Relaxed structures: In0.4375Ga0.5625As/InAs0.25P0.75 on InP(001)

Each layer is strained to the substrate's lattice, and an alloy is one quasirandom cell.

A superlattice of the two layers (As30Ga14In34P18), relaxed in r2SCAN:
96
Lattice="8.3226 0 0 0 8.3226 0 0 0 35.3538" pbc="T T T"
Ga 4.19 4.177 0.742
In 8.289 4.211 0.794
Ga 4.18 8.308 0.767
In 8.302 8.272 0.782
As 2.196 4.248 2.171
As 2.18 8.236 2.206
As 6.141 0.003 2.281
As 6.119 4.163 2.265
Ga 6.179 2.097 3.645
Ga 2.147 6.224 3.617
Ga 6.179 6.231 3.628
In 2.129 2.098 3.664
As 0 6.161 4.912
As 8.205 2.175 5.038
As 4.164 6.243 5.067
As 4.27 2.078 5.179
Ga 8.277 4.208 6.431
Ga 4.191 4.196 6.468
Ga 4.201 8.286 6.478
In 8.286 8.289 6.463
As 2.08 4.164 7.757
As 2.189 0.004 7.853
As 6.226 4.27 7.878
As 6.134 8.22 7.973
In 2.151 2.11 9.389
In 6.186 2.108 9.397
In 2.139 6.219 9.383
Ga 6.185 6.221 9.39
As 8.219 6.24 10.74
As 0.01 2.08 10.859
As 4.268 6.218 10.956
As 4.167 2.096 11.077
Ga 4.2 4.195 12.407
In 8.291 4.2 12.357
Ga 4.205 8.281 12.38
In 8.287 8.281 12.357
As 2.168 4.271 13.788
As 2.175 8.208 13.774
As 6.161 4.161 13.892
As 6.154 8.32 13.896
In 2.113 2.075 15.23
Ga 2.119 6.243 15.245
Ga 6.198 2.088 15.264
Ga 6.212 6.233 15.254
As 0.001 6.232 16.578
As 4.167 6.231 16.639
As 4.251 2.089 16.734
As 8.223 2.088 16.652
In 8.305 4.18 18.234
In 4.219 8.289 18.238
In 8.261 8.302 18.195
In 4.177 4.192 18.276
P 2.073 4.17 19.717
As 2.071 8.315 19.714
P 6.248 4.185 19.752
P 6.249 8.296 19.758
In 2.116 2.121 21.23
In 6.206 2.081 21.2
In 2.075 6.203 21.258
In 6.246 6.238 21.261
P 4.168 2.086 22.738
As 8.316 2.084 22.744
P 0.001 6.234 22.733
P 4.16 6.235 22.726
In 4.164 4.171 24.22
In 4.159 8.311 24.212
In 8.32 4.208 24.259
In 0.003 8.272 24.251
P 2.087 4.186 25.712
P 6.235 4.187 25.707
P 2.087 8.295 25.713
P 6.235 8.295 25.709
In 2.073 2.08 27.145
In 6.25 2.086 27.137
In 2.078 6.24 27.235
In 6.244 6.234 27.226
As 4.165 2.09 28.694
As 8.319 2.091 28.727
P 4.166 6.23 28.692
P 8.317 6.23 28.728
In 4.16 4.209 30.226
In 4.197 8.274 30.184
In 8.284 8.282 30.241
In 0.003 4.201 30.285
P 2.113 4.188 31.743
P 6.211 4.176 31.729
As 2.109 8.304 31.739
P 6.211 8.309 31.724
In 2.173 2.123 33.233
In 6.154 2.079 33.189
In 6.197 6.244 33.217
In 2.131 6.208 33.296
P 8.297 6.236 34.639
As 8.313 2.086 34.651
P 4.176 2.082 34.832
P 4.197 6.243 34.818
